Relaxed point defects in Sr4Li4Sb3As (Pm)

Each is one defect in a periodic cell, named by the atoms that it adds and removes. Nearby atoms may have rearranged, and its site needn't be the most stable one. Unless it was free, the lattice is the bulk crystal's, which may come from another functional.

One As vacancy (As3Li16Sb12Sr16, charge +3), relaxed in r2SCAN+rVV10:
47
Lattice="-7.9022 0 -8.3428 7.9461 0 -8.3566 7.9241 -9.4685 -0.0069" pbc="T T T"
Li 5.256 -4.734 -15.179
Li 2.867 -2.396 -14.023
As 5.775 -7.1 -13.809
Sr -0.017 -0.018 -12.888
Sr 4.059 -9.459 -12.234
Sr 4.061 -4.743 -12.235
Sr 3.965 -0.134 -12.161
Sb 1.715 -7.099 -11.371
Sb 9.765 -7.101 -11.256
Li 6.609 -7.098 -11.172
Sb 1.795 -2.374 -11.224
Li 6.663 -2.382 -11.084
Li -1.264 -2.335 -11.074
Li 1.266 -4.771 -9.8
Li 9.205 -4.694 -9.839
Li 1.275 -0.051 -9.829
Sb 14.131 -9.455 -9.697
Sb -1.72 -4.739 -9.69
Sb 6.17 -9.447 -9.603
Sb 6.17 -4.751 -9.61
Sr 3.861 -7.098 -8.859
Sr -4 -2.428 -8.757
Sr 3.923 -2.301 -8.758
Sr 11.936 -7.096 -8.738
Sr 8.071 -7.103 -8.172
Sr -0.037 -2.385 -7.924
Sr 7.894 -2.349 -7.933
Sr -0.082 -7.1 -7.819
Sb 10.143 -4.734 -7.057
Sb 2.31 -9.43 -6.99
Sb 2.309 -4.773 -6.991
Li 5.159 -4.405 -6.97
Li -2.78 -0.326 -6.965
Sb 2.221 0.001 -7.048
Li 13.16 -9.454 -6.83
Li 10.746 -7.103 -5.688
Li 2.841 -2.346 -5.669
Li 2.402 -7.106 -5.577
As 5.765 -2.384 -5.451
As -2.159 -2.349 -5.45
Sr -0.044 -4.714 -4.538
Sr 8.005 -4.548 -4.526
Sr 0.077 -0.176 -4.526
Sr 3.949 -4.597 -3.814
Sb 1.77 -2.357 -2.879
Li 6.934 -7.093 -2.466
Li 9.171 -9.439 -1.459

One As vacancy (As3Li16Sb12Sr16, charge +1), relaxed in r2SCAN+rVV10:
47
Lattice="-7.9022 0 -8.3428 7.9461 0 -8.3566 7.9241 -9.4685 -0.0069" pbc="T T T"
Li 5.266 -4.745 -15.185
Li 2.851 -2.379 -14.008
As 5.774 -7.103 -13.825
Sr 7.917 -9.467 -12.91
Sr 4.055 -9.459 -12.226
Sr 4.057 -4.735 -12.241
Sr 4.022 -0.062 -12.196
Sb 1.77 -7.1 -11.294
Sb 9.733 -7.097 -11.265
Sb 1.799 -2.365 -11.244
Li 6.656 -7.094 -11.146
Li 6.673 -2.371 -11.107
Li -1.272 -2.345 -11.113
Li 1.275 -4.752 -9.808
Li 9.2 -4.724 -9.834
Li 1.262 -0.015 -9.827
Sb 14.117 -9.466 -9.668
Sb -1.734 -4.738 -9.667
Sb 6.168 -4.735 -9.654
Sb 6.178 -9.457 -9.64
Sr 3.916 -7.096 -8.773
Sr 11.896 -7.103 -8.738
Sr -3.974 -2.385 -8.714
Sr 3.943 -2.346 -8.726
Sr 7.928 -7.094 -7.999
Sr -0.065 -7.098 -7.88
Sr -0.056 -2.37 -7.933
Sr 7.876 -2.366 -7.927
Sb 10.142 -9.467 -7.054
Sb 2.251 -9.453 -7.02
Sb 2.246 -4.744 -7.017
Sb 10.142 -4.737 -7.046
Li 5.211 -4.624 -6.885
Li -2.714 -0.107 -6.876
Li 5.248 -0.002 -6.822
Li 10.748 -7.106 -5.664
Li 2.825 -2.356 -5.65
Li 2.629 -7.106 -5.621
As -2.17 -2.359 -5.496
As 5.755 -2.373 -5.447
Sr -0.033 -4.723 -4.554
Sr 7.946 -4.649 -4.537
Sr 0.024 -0.079 -4.547
Sr 4.001 -4.668 -3.854
Sb 1.775 -2.361 -2.891
Li 6.79 -7.102 -2.647
Li 9.171 -9.459 -1.463

One As vacancy (As3Li16Sb12Sr16, charge +2, atomic moments summing to 0.2 μB), loosely relaxed in r2SCAN+rVV10:
47
Lattice="-7.9022 0 -8.3428 7.9461 0 -8.3566 7.9241 -9.4685 -0.0069" pbc="T T T"
Li 5.257 -4.742 -15.182
Li 2.852 -2.388 -14.016
As 5.778 -7.103 -13.82
Sr -0.007 -0.013 -12.896
Sr 4.042 -9.458 -12.234
Sr 4.051 -4.739 -12.243
Sr 3.986 -0.093 -12.188
Sb 1.758 -7.101 -11.317
Sb 9.744 -7.1 -11.253
Li 6.639 -7.096 -11.159
Sb 1.797 -2.37 -11.239
Li 6.675 -2.373 -11.097
Li -1.268 -2.345 -11.096
Li 1.28 -4.76 -9.805
Li 9.207 -4.706 -9.837
Li 1.272 -0.033 -9.827
Sb 14.127 -9.458 -9.682
Sb -1.725 -4.74 -9.675
Sb 6.176 -9.454 -9.623
Sb 6.172 -4.741 -9.635
Sr 3.872 -7.097 -8.802
Sr 11.885 -7.099 -8.731
Sr -4.002 -2.405 -8.734
Sr 3.919 -2.325 -8.741
Sr 8.012 -7.096 -8.074
Sr -0.058 -7.099 -7.858
Sr -0.026 -2.375 -7.927
Sr 7.902 -2.361 -7.928
Sb 10.143 -9.467 -7.052
Sb 10.142 -4.735 -7.05
Sb 2.279 -9.442 -7.002
Sb 2.275 -4.762 -7.003
Li 5.19 -4.508 -6.928
Li -2.739 -0.217 -6.922
Li 13.161 -9.461 -6.831
Li 10.745 -7.104 -5.672
Li 2.83 -2.352 -5.661
Li 2.473 -7.107 -5.591
As -2.163 -2.353 -5.479
As 5.761 -2.379 -5.448
Sr -0.037 -4.713 -4.547
Sr 7.98 -4.613 -4.538
Sr 0.062 -0.117 -4.544
Sr 3.972 -4.639 -3.841
Sb 1.773 -2.357 -2.89
Li 6.877 -7.098 -2.561
Li 9.18 -9.45 -1.46

One Sb vacancy (As4Li16Sb11Sr16, charge +3), relaxed in r2SCAN+rVV10:
47
Lattice="-7.9022 0 -8.3428 7.9461 0 -8.3566 7.9241 -9.4685 -0.0069" pbc="T T T"
Li 5.276 -4.67 -15.176
Li 2.806 -2.397 -14.038
As 5.812 -7.104 -13.849
Sr -0.088 -0.101 -12.961
Sr 4.18 -0.171 -12.293
Sr 4.028 -4.704 -12.25
Sr -3.898 -0.037 -12.241
Sb 1.793 -7.105 -11.27
Sb 1.811 -2.316 -11.27
Li 6.277 -7.101 -11.237
Li -1.21 -2.368 -11.082
Li 6.718 -2.361 -11.086
Li 1.259 -4.743 -9.811
Sb 6.27 -9.407 -9.713
Sb 6.269 -4.796 -9.718
Li 9.1 -4.555 -9.687
Li 1.189 -0.184 -9.685
Sb 6.175 -0.003 -9.656
Sb -1.744 -4.734 -9.648
Sr 3.932 -7.103 -8.805
Sr -3.953 -2.352 -8.715
Sr 3.977 -2.379 -8.717
Sr 12.06 -7.1 -8.499
Sr 0.001 -7.106 -7.911
Sr -0.077 -2.406 -7.893
Sr 7.85 -2.329 -7.896
Sr 7.771 -7.103 -7.766
Sb 10.134 -9.444 -7.082
Sb 10.134 -4.766 -7.09
Sb 2.243 -9.453 -6.978
Sb 2.245 -4.76 -6.982
Li 5.258 -9.445 -6.864
Li 5.255 -4.75 -6.863
Li 5.254 -0.057 -6.824
Li 3.124 -7.111 -5.871
Li 2.788 -2.359 -5.684
Li 10.673 -7.107 -5.606
As -2.162 -2.372 -5.492
As 5.758 -2.37 -5.5
As 5.688 -7.105 -5.385
Sr -0.113 -4.641 -4.61
Sr 7.916 -4.727 -4.546
Sr -0.007 -0.01 -4.537
Sr 4.154 -4.579 -3.938
Sb 1.789 -2.424 -2.917
Li 6.646 -7.101 -2.756
Li 1.234 -0.014 -1.459

One Sb vacancy (As4Li16Sb11Sr16, charge +1), relaxed in r2SCAN+rVV10:
47
Lattice="-7.9022 0 -8.3428 7.9461 0 -8.3566 7.9241 -9.4685 -0.0069" pbc="T T T"
Li 5.27 -4.739 -15.178
Li 2.81 -2.389 -14
As 5.807 -7.106 -13.819
Sr -0.023 -0.025 -12.917
Sr 4.098 -0.057 -12.263
Sr 4.052 -4.729 -12.231
Sr -3.877 -0.021 -12.219
Sb 1.799 -7.102 -11.261
Sb 1.805 -2.333 -11.276
Li 6.523 -7.099 -11.145
Li -1.239 -2.365 -11.116
Li 6.682 -2.372 -11.116
Li 9.18 -9.43 -9.82
Li 9.178 -4.782 -9.819
Li 1.272 -4.728 -9.822
Sb 14.101 -9.467 -9.673
Sb 6.215 -9.443 -9.677
Sb 6.216 -4.765 -9.674
Sb -1.746 -4.738 -9.649
Sr 3.937 -7.104 -8.733
Sr 11.885 -7.11 -8.736
Sr -3.958 -2.366 -8.692
Sr 3.966 -2.362 -8.713
Sr -0.047 -7.101 -7.912
Sr -0.054 -2.365 -7.926
Sr 7.875 -2.371 -7.941
Sr 7.814 -7.106 -7.834
Sb 10.137 -9.457 -7.052
Sb 10.145 -4.759 -7.069
Sb 2.222 -9.463 -7.004
Sb 2.227 -4.74 -7.022
Li 5.262 -9.459 -6.837
Li 13.181 -9.465 -6.833
Li 5.249 -4.732 -6.84
Li 2.911 -7.099 -5.691
Li 2.809 -2.367 -5.655
Li 10.746 -7.11 -5.643
As -2.159 -2.377 -5.476
As 5.759 -2.366 -5.491
As 5.717 -7.106 -5.438
Sr -0.044 -4.714 -4.572
Sr 7.909 -4.727 -4.562
Sr -0.008 -0.02 -4.535
Sr 4.075 -4.689 -3.892
Sb 1.779 -2.411 -2.871
Li 6.662 -7.1 -2.777
Li 9.17 -9.467 -1.463

One Sb vacancy (As4Li16Sb11Sr16, charge +2, atomic moments summing to 0.2 μB), relaxed in r2SCAN+rVV10:
47
Lattice="-7.9022 0 -8.3428 7.9461 0 -8.3566 7.9241 -9.4685 -0.0069" pbc="T T T"
Li 5.275 -4.699 -15.178
Li 2.809 -2.387 -14.017
As 5.808 -7.105 -13.839
Sr -0.053 -0.06 -12.938
Sr 4.139 -0.108 -12.271
Sr 4.038 -4.711 -12.244
Sr -3.891 -0.035 -12.233
Sb 1.798 -7.103 -11.266
Sb 1.807 -2.326 -11.273
Li 6.357 -7.099 -11.204
Li -1.222 -2.367 -11.098
Li 6.702 -2.366 -11.099
Li 1.264 -4.733 -9.818
Li 9.15 -4.674 -9.752
Sb 6.24 -9.424 -9.699
Sb 6.241 -4.779 -9.698
Li 1.232 -0.073 -9.748
Sb 6.178 -0.001 -9.659
Sb -1.743 -4.734 -9.646
Sr 3.934 -7.102 -8.772
Sr -3.954 -2.359 -8.704
Sr 3.974 -2.372 -8.713
Sr 11.972 -7.104 -8.619
Sr -0.026 -7.105 -7.911
Sr -0.064 -2.384 -7.907
Sr 7.864 -2.358 -7.918
Sr 7.794 -7.106 -7.805
Sb 10.135 -9.453 -7.063
Sb 10.141 -4.76 -7.076
Sb 2.233 -9.458 -6.995
Sb 2.238 -4.751 -7.003
Li 5.256 -9.45 -6.849
Li 5.249 -4.746 -6.848
Li 5.259 -0.029 -6.825
Li 3.046 -7.106 -5.784
Li 2.798 -2.366 -5.668
Li 10.701 -7.109 -5.621
As -2.161 -2.373 -5.481
As 5.758 -2.369 -5.492
As 5.706 -7.105 -5.418
Sr -0.078 -4.679 -4.589
Sr 7.91 -4.727 -4.556
Sr -0.01 -0.015 -4.538
Sr 4.114 -4.638 -3.905
Sb 1.781 -2.416 -2.889
Li 6.655 -7.1 -2.767
Li 1.237 -0.005 -1.459

One Li vacancy (As4Li15Sb12Sr16, charge -1), relaxed in r2SCAN+rVV10:
47
Lattice="-7.9022 0 -8.3428 7.9461 0 -8.3566 7.9241 -9.4685 -0.0069" pbc="T T T"
Li 5.271 -4.753 -15.156
Li 2.768 -2.419 -13.965
As 5.772 -7.115 -13.849
Sr -0.025 0.001 -12.888
Sr 4.07 -4.766 -12.207
Sr -3.872 -0.003 -12.214
Sb 9.748 -7.099 -11.276
Sb 1.825 -2.368 -11.273
Sb 1.821 -7.115 -11.223
Li 6.68 -7.096 -11.144
Li -1.249 -2.365 -11.14
Li 6.654 -2.391 -11.146
Li 1.315 -0.007 -9.856
Li 1.294 -4.737 -9.814
Li 9.215 -4.744 -9.819
Sb -1.686 -0.001 -9.751
Sb 14.065 -9.467 -9.727
Sb 6.174 -4.76 -9.636
Sb -1.752 -4.705 -9.635
Sr 11.873 -7.102 -8.745
Sr 3.95 -2.362 -8.737
Sr 4.036 -7.241 -8.554
Sr -3.891 -2.226 -8.554
Sr -0.076 -7.099 -7.952
Sr 7.849 -2.371 -7.955
Sr 7.841 -7.131 -7.914
Sr -0.085 -2.34 -7.908
Sb 10.14 -4.742 -7.05
Sb 10.14 -9.467 -7.047
Sb 2.21 -4.728 -7.049
Sb -5.83 0 -7.008
Li 13.179 -9.46 -6.839
Li 5.253 -4.705 -6.807
Li 2.727 -7.064 -5.619
Li 10.748 -7.107 -5.649
Li 2.825 -2.375 -5.643
As 5.746 -2.356 -5.506
As 5.78 -6.98 -5.441
As -2.144 -2.493 -5.435
Sr -0.012 -4.733 -4.556
Sr 7.913 -4.73 -4.561
Sr -0.066 -0.001 -4.598
Sr 4.116 -9.467 -4.144
Sr 4.045 -4.712 -3.861
Sb 1.8 -2.358 -2.872
Li 6.638 -7.07 -2.8
Li 1.223 -0.007 -1.481

One Sr vacancy (As4Li16Sb12Sr15, charge -2), relaxed in r2SCAN+rVV10:
47
Lattice="-7.9022 0 -8.3428 7.9461 0 -8.3566 7.9241 -9.4685 -0.0069" pbc="T T T"
Li 5.283 -4.78 -15.214
As 5.783 -7.119 -13.839
Li 3.108 -2.016 -13.705
Sr 0.081 -0.003 -12.877
Sr 4.02 -4.738 -12.281
Sr -3.861 -0.006 -12.236
Sb 1.815 -7.12 -11.268
Li 6.66 -7.09 -11.162
Sb 9.652 -7.054 -11.233
Li -1.262 -2.376 -11.155
Sb 1.728 -2.424 -11.233
Li 6.513 -2.327 -11.2
Li 1.37 -0.009 -9.875
Li 1.269 -4.774 -9.835
Li 9.201 -4.709 -9.832
Sb 14.131 -9.467 -9.657
Sb -1.781 -4.766 -9.688
Sb 6.143 -4.709 -9.695
Sb -1.759 -0.002 -9.68
Sr 11.853 -7.164 -8.817
Sr 3.932 -2.302 -8.813
Sr 3.966 -7.115 -8.645
Sr -3.952 -2.351 -8.646
Sr 7.874 -7.101 -7.994
Sr -0.057 -2.373 -7.986
Sr -0.048 -7.111 -7.929
Sr 7.87 -2.354 -7.945
Sb -5.734 0 -7.077
Sb 2.227 -4.741 -7.038
Sb 10.157 -4.725 -7.045
Sb 2.193 -0.002 -7.041
Li 5.262 -4.676 -6.863
Li 13.219 -9.466 -6.849
Li 5.056 -9.466 -6.439
Li 10.75 -7.118 -5.692
Li 2.826 -2.369 -5.686
As 5.826 -7.001 -5.566
As -2.095 -2.473 -5.556
As 5.758 -2.357 -5.498
Li 3.088 -7.473 -5.343
Sr -0.014 -4.722 -4.574
Sr 7.908 -4.745 -4.587
Sr -0.136 0.001 -4.545
Sr 3.998 -4.741 -3.929
Sb 1.795 -2.355 -2.918
Li 6.502 -7.133 -2.844
Li 1.23 -0.007 -1.487

One interstitial As atom (As5Li16Sb12Sr16, charge +1), relaxed in r2SCAN+rVV10:
49
Lattice="-7.9022 0 -8.3428 7.9461 0 -8.3566 7.9241 -9.4685 -0.0069" pbc="T T T"
Li 5.321 -4.731 -15.304
As 5.784 -7.071 -13.871
Li 1.958 -2.405 -13.771
Sr 7.871 -9.396 -12.869
Sr 4.054 -9.464 -12.315
Sr 4.048 -4.619 -12.239
Sr 4.062 -0.145 -12.217
Sb 9.78 -7.138 -11.269
Sb 1.855 -7.08 -11.244
Li 6.564 -7.074 -11.15
Li -1.212 -2.374 -11.185
Sb 1.736 -2.378 -11.117
Li 6.816 -2.362 -11.025
Li 9.183 -4.741 -9.876
Li 9.231 -9.459 -9.813
Li 1.315 -4.771 -9.801
Sb -1.747 -4.756 -9.704
Sb 6.187 -4.749 -9.669
Sb -1.752 0.001 -9.71
Sb 6.202 -0.002 -9.64
Sr -4.008 -2.393 -9.123
Sr 3.975 -7.102 -8.725
Sr 11.887 -7.112 -8.735
Sr 3.98 -2.374 -8.666
Sr -0.051 -7.083 -7.966
Sr 7.866 -7.133 -7.989
Sr -0.025 -2.373 -8
Sr 7.828 -2.388 -7.963
Sb 10.165 -9.444 -7.064
Sb 10.089 -4.727 -7.067
Sb 2.248 -4.779 -7.047
Sb -5.692 -0.071 -7.026
Li 5.351 -9.453 -6.927
Li 13.207 -9.445 -6.869
Li 5.293 -4.761 -6.859
As -3.749 -2.358 -6.227
Li 10.79 -7.062 -5.658
Li 2.712 -2.381 -5.678
Li 2.899 -7.172 -5.636
As 5.769 -7.157 -5.517
As 5.804 -2.377 -5.496
As -1.59 -2.33 -5.216
Sr 8.004 -9.326 -4.552
Sr 0.052 -4.874 -4.556
Sr 7.844 -4.836 -4.517
Sr 4.035 -4.759 -3.964
Sb 1.711 -2.374 -3.039
Li 6.558 -7.142 -2.781
Li 1.259 -0.031 -1.511

One interstitial As atom (As5Li16Sb12Sr16, charge +3), relaxed in r2SCAN+rVV10:
49
Lattice="-7.9022 0 -8.3428 7.9461 0 -8.3566 7.9241 -9.4685 -0.0069" pbc="T T T"
Li 5.387 -4.739 -15.184
Li 2.93 -2.36 -13.945
As 6.018 -7.116 -13.83
Sr -0.066 -0.191 -12.784
Sr 4.082 -4.779 -12.295
Sr -3.854 -0.019 -12.287
Sr 11.944 -9.455 -12.132
Sb 1.734 -7.125 -11.327
Li 6.738 -7.124 -11.194
Sb 1.869 -2.395 -11.194
Sb 9.667 -7.126 -11.053
Li -1.411 -2.433 -11.11
Li 6.524 -2.347 -11.108
Li 1.308 -4.775 -9.857
Li 9.274 -4.716 -9.764
Li 1.375 -0.067 -9.759
Sb 6.197 -4.76 -9.673
Sb -1.733 -0.027 -9.669
Sb 6.219 -0.027 -9.656
Sb -1.702 -4.761 -9.65
Sr 3.983 -7.122 -9.039
Sr -3.919 -2.39 -8.669
Sr 4.015 -2.387 -8.658
Sr 11.932 -7.122 -8.621
Sr -0.098 -7.125 -8.056
Sr 7.958 -7.127 -8.051
Sr -0.038 -2.35 -7.979
Sr 7.87 -2.418 -7.983
Sb 2.285 -9.385 -7.013
Sb 2.267 -4.877 -7.018
Sb 10.183 -4.713 -7.033
Sb 2.267 -0.06 -6.997
Li 5.385 -4.762 -6.848
Li -2.533 -0.024 -6.849
Li 5.35 -0.021 -6.828
As 3.721 -7.146 -5.94
Li 10.502 -7.121 -5.649
Li 2.917 -2.434 -5.589
As 6.112 -7.14 -5.47
As 5.772 -2.439 -5.495
As -2.156 -2.347 -5.497
Li 1.338 -7.109 -5.321
Sr 7.965 -4.626 -4.539
Sr 0.038 -0.16 -4.525
Sr -0.078 -4.574 -4.442
Sr 3.992 -4.818 -3.781
Li 6.71 -7.125 -2.761
Sb 1.842 -2.382 -2.846
Li 1.284 -0.01 -1.513

One interstitial As atom (As5Li16Sb12Sr16, charge -1), loosely relaxed in r2SCAN+rVV10:
49
Lattice="-7.9022 0 -8.3428 7.9461 0 -8.3566 7.9241 -9.4685 -0.0069" pbc="T T T"
Li 5.351 -4.715 -15.187
Li 2.901 -2.339 -13.959
As 5.89 -7.125 -13.827
Sr 0.005 -0.059 -12.854
Sr 0.091 -4.383 -12.815
Sr 4.004 -9.353 -12.338
Sr 4.013 -4.884 -12.335
Sb 1.793 -7.114 -11.195
Li 6.683 -7.122 -11.152
Sb 9.743 -7.127 -11.227
Li -1.641 -2.36 -11.161
Li 6.361 -2.411 -11.15
Sb 1.939 -2.294 -11.216
Li 9.235 -9.442 -9.793
Li 9.231 -4.817 -9.799
Li 1.281 -4.727 -9.797
Sb 6.116 -4.753 -9.735
Sb -1.81 -0.034 -9.727
Sb -1.772 -4.731 -9.606
Sb 6.153 -0.043 -9.608
Sr 3.843 -7.13 -8.82
Sr -4.013 -2.439 -8.688
Sr 3.921 -2.346 -8.673
Sr 11.847 -7.12 -8.558
Sr 7.821 -2.438 -8.009
Sr -0.103 -2.344 -8.001
Sr -0.08 -7.12 -7.881
Sr 7.638 -7.127 -7.885
Sb 2.097 -4.696 -7.064
Sb -5.836 -0.089 -7.065
Sb 10.101 -4.751 -7.018
Li 5.117 -4.714 -6.975
Li -2.831 -0.104 -6.978
Sb 2.183 -0.024 -7.003
Li 5.337 -0.047 -6.828
As 4.966 -7.166 -6.13
Li 2.453 -7.137 -5.668
Li 9.692 -7.125 -5.571
Li 2.871 -2.458 -5.593
As -2.207 -2.382 -5.515
As 5.725 -2.403 -5.512
As 6.97 -7.098 -4.835
Sr -0.014 -4.725 -4.515
Sr 0.043 -0.367 -4.49
Sr 4.177 -4.989 -3.969
Sr 4.155 -9.301 -3.945
Sb 1.893 -2.475 -2.882
Li 6.874 -7.117 -2.463
Li 1.242 -0.062 -1.461

One interstitial As atom (As5Li16Sb12Sr16, charge -3), relaxed in r2SCAN+rVV10:
49
Lattice="-7.9022 0 -8.3428 7.9461 0 -8.3566 7.9241 -9.4685 -0.0069" pbc="T T T"
As 5.703 -7.198 -14.225
Li 2.917 -2.225 -14.147
Sr 7.819 -9.22 -12.894
Sr 3.589 -4.729 -12.702
Sr 4.053 -0.02 -12.259
Sr 4.071 -9.414 -12.241
Sb 1.702 -7.161 -11.411
Sb 1.699 -2.287 -11.42
Sb 9.738 -7.047 -11.309
Li -1.248 -2.283 -11.186
As 5.661 -4.767 -11.01
Li 7.006 -2.686 -10.6
Li 7.051 -6.772 -10.519
Li 1.227 -4.736 -9.993
Li 9.194 -9.414 -9.865
Li 9.175 -4.725 -9.755
Sb 6.211 -9.347 -9.678
Sb -1.708 -4.731 -9.749
Sb 6.214 -0.116 -9.72
Sr 4.094 -6.815 -9.012
Sr 4.099 -2.651 -9.032
Sr 11.93 -7.131 -8.756
Sr -3.924 -2.324 -8.739
Sb 6.7 -4.731 -8.47
Sr -0.048 -7.113 -8.065
Sr -0.053 -2.352 -8.056
Sr 7.951 -7.281 -7.464
Sr 7.944 -2.153 -7.519
Sb 10.228 -4.719 -7.227
Sb 2.273 -9.315 -7.106
Sb 2.209 -4.727 -7.145
Sb 2.27 -0.141 -7.133
Li -2.649 -4.729 -6.986
Li 5.18 -9.352 -6.92
Li 5.162 -0.121 -6.931
Li 5.081 -4.712 -6.521
Li 10.82 -7.243 -5.815
As -2.239 -2.29 -5.821
Li 2.928 -7.046 -5.735
Li 2.931 -2.401 -5.736
As 5.665 -7.164 -5.297
As 5.669 -2.271 -5.304
Sr -0.212 -4.73 -4.737
Sr 7.782 -4.723 -4.71
Sr -0.128 -0.218 -4.55
Sr 3.968 -4.723 -3.765
Sb 1.794 -2.391 -2.953
Li 6.648 -7.165 -2.847
Li 1.257 -0.036 -1.526

One interstitial As atom (As5Li16Sb12Sr16, charge -2, atomic moments summing to 0.3 μB), relaxed in r2SCAN+rVV10:
49
Lattice="-7.9022 0 -8.3428 7.9461 0 -8.3566 7.9241 -9.4685 -0.0069" pbc="T T T"
As 5.699 -7.168 -14.196
Li 2.917 -2.222 -14.148
Sr 7.829 -9.232 -12.902
Sr 3.631 -4.72 -12.713
Sr 4.053 -0.018 -12.258
Sr 4.065 -9.42 -12.246
Sb 1.709 -7.149 -11.414
Sb 1.708 -2.298 -11.414
Sb 9.739 -7.051 -11.3
Li -1.244 -2.284 -11.188
As 5.607 -4.779 -10.9
Li 6.973 -2.653 -10.654
Li 7.023 -6.817 -10.597
Li 1.246 -4.732 -9.986
Li 9.204 -9.432 -9.874
Li 9.197 -4.727 -9.757
Sb 6.208 -9.352 -9.68
Sb -1.707 -4.726 -9.746
Sb 6.207 -0.108 -9.713
Sr 4.07 -6.844 -8.983
Sr 4.083 -2.623 -8.994
Sr 11.936 -7.137 -8.751
Sr -3.921 -2.319 -8.741
Sb 6.707 -4.722 -8.542
Sr -0.049 -7.108 -8.057
Sr -0.047 -2.355 -8.042
Sr 7.962 -7.312 -7.52
Sr 7.948 -2.126 -7.54
Sb 10.207 -4.718 -7.202
Sb 2.275 -9.314 -7.113
Sb 2.205 -4.729 -7.136
Sb 2.275 -0.14 -7.123
Li -2.647 -4.722 -7.008
Li 5.184 -9.358 -6.913
Li 5.168 -0.106 -6.925
Li 5.067 -4.725 -6.545
Li 10.823 -7.236 -5.807
As -2.241 -2.296 -5.803
Li 2.924 -7.049 -5.728
Li 2.927 -2.406 -5.729
As 5.681 -7.154 -5.324
As 5.675 -2.289 -5.329
Sr -0.2 -4.732 -4.711
Sr 7.776 -4.721 -4.68
Sr -0.122 -0.209 -4.542
Sr 3.975 -4.725 -3.769
Sb 1.786 -2.397 -2.948
Li 6.653 -7.158 -2.848
Li 1.262 -0.028 -1.528

One interstitial Sb atom (As4Li16Sb13Sr16, charge +1), loosely relaxed in r2SCAN+rVV10:
49
Lattice="-7.9022 0 -8.3428 7.9461 0 -8.3566 7.9241 -9.4685 -0.0069" pbc="T T T"
Li 5.317 -4.75 -15.226
Li 2.802 -2.442 -14.073
As 5.789 -7.113 -13.891
Sr 0.015 -0.053 -12.983
Sr 4.079 -9.458 -12.309
Sr 4.079 -4.752 -12.283
Sr 4.118 -0.378 -12.227
Sb 9.573 -7.152 -11.316
Sb 1.835 -7.105 -11.297
Li 6.454 -7.117 -11.272
Sb 1.824 -2.432 -11.253
Li 6.749 -2.391 -11.116
Li -1.119 -2.344 -11.11
Li 9.255 -4.707 -9.899
Li 1.311 -0.095 -9.873
Li 1.308 -4.764 -9.811
Sb 6.212 -9.462 -9.725
Sb 6.229 -4.766 -9.737
Sb -1.644 -4.691 -9.642
Sb 6.277 -0.063 -9.623
Sr 3.957 -7.104 -8.758
Sr 11.984 -7.128 -8.758
Sr -3.923 -2.389 -8.737
Sr 4.01 -2.354 -8.704
Sr 7.975 -7.109 -8.105
Sr -0.032 -2.355 -7.952
Sr 7.943 -2.389 -7.981
Sr -0.005 -7.103 -7.888
Sb 10.147 -9.446 -7.095
Sb 10.175 -4.768 -7.116
Sb 2.27 -4.71 -7.041
Sb -5.638 -0.016 -7.038
Li 13.258 -9.461 -6.885
Li 5.31 -4.611 -6.947
Li -2.671 -0.144 -6.915
Sb 5.723 -7.124 -5.66
Li 10.762 -7.106 -5.707
Li 2.569 -2.292 -5.716
Li 2.768 -7.085 -5.625
As 5.883 -2.299 -5.573
As -2.11 -2.43 -5.53
Sr -0.029 -4.714 -4.609
Sr 7.974 -4.697 -4.571
Sr 0.025 -0.038 -4.551
Sr 4.114 -4.199 -3.959
As 4.284 -6.978 -3.397
Sb 1.756 -2.308 -2.898
Li 6.814 -7.119 -2.6
Li 9.207 -9.442 -1.463

One interstitial Sb atom (As4Li16Sb13Sr16, charge +3), relaxed in r2SCAN+rVV10:
49
Lattice="-7.9022 0 -8.3428 7.9461 0 -8.3566 7.9241 -9.4685 -0.0069" pbc="T T T"
Li 5.287 -4.877 -15.35
As 5.822 -7.171 -13.967
Li 2.772 -2.384 -14.037
Sr 7.92 -9.465 -13.001
Sr 4.082 -5.15 -12.401
Sr -3.847 -0.007 -12.347
As 4.58 -2.304 -11.489
Sb 1.78 -7.141 -11.296
Sb 9.69 -7.067 -11.298
Li -1.561 -2.376 -11.302
Sb 1.87 -2.379 -11.343
Li 6.712 -7.145 -11.223
Li 7.12 -2.395 -10.981
Li 9.284 -9.432 -9.913
Li 1.363 -4.798 -9.894
Li 9.289 -4.702 -9.878
Sb -1.696 -4.718 -9.771
Sb -1.694 -0.034 -9.776
Sb 6.242 -0.008 -9.818
Sb 6.235 -4.752 -9.747
Sr 3.987 -7.091 -8.766
Sr 11.908 -7.127 -8.806
Sr -3.968 -2.367 -8.784
Sr 4.05 -2.384 -8.555
Sr 0.055 -2.368 -8.156
Sr -0.034 -7.088 -8.05
Sr 7.932 -7.137 -8.051
Sr 7.924 -2.375 -7.932
Sb 2.234 -9.448 -7.106
Sb 10.184 -4.76 -7.121
Sb 2.208 -4.726 -7.132
Sb 2.234 -0.023 -7.137
Li 5.321 -9.326 -7.014
Li 13.24 -9.45 -6.912
Li 5.365 -4.76 -6.92
Li 10.597 -7.188 -5.791
Li 2.548 -7.02 -5.777
Li 2.709 -2.378 -5.681
As 5.847 -7.056 -5.633
Sb -2.23 -2.369 -5.591
As 5.783 -2.377 -5.6
Sr 7.92 -4.754 -4.665
Sr 7.979 -9.427 -4.623
Sr 0.03 -4.791 -4.61
Sr 4.014 -9.017 -4.132
Sr 4.06 -4.741 -4.016
Sb 1.866 -2.379 -2.995
Li 6.679 -7.072 -2.902
Li 1.365 -0.05 -1.531
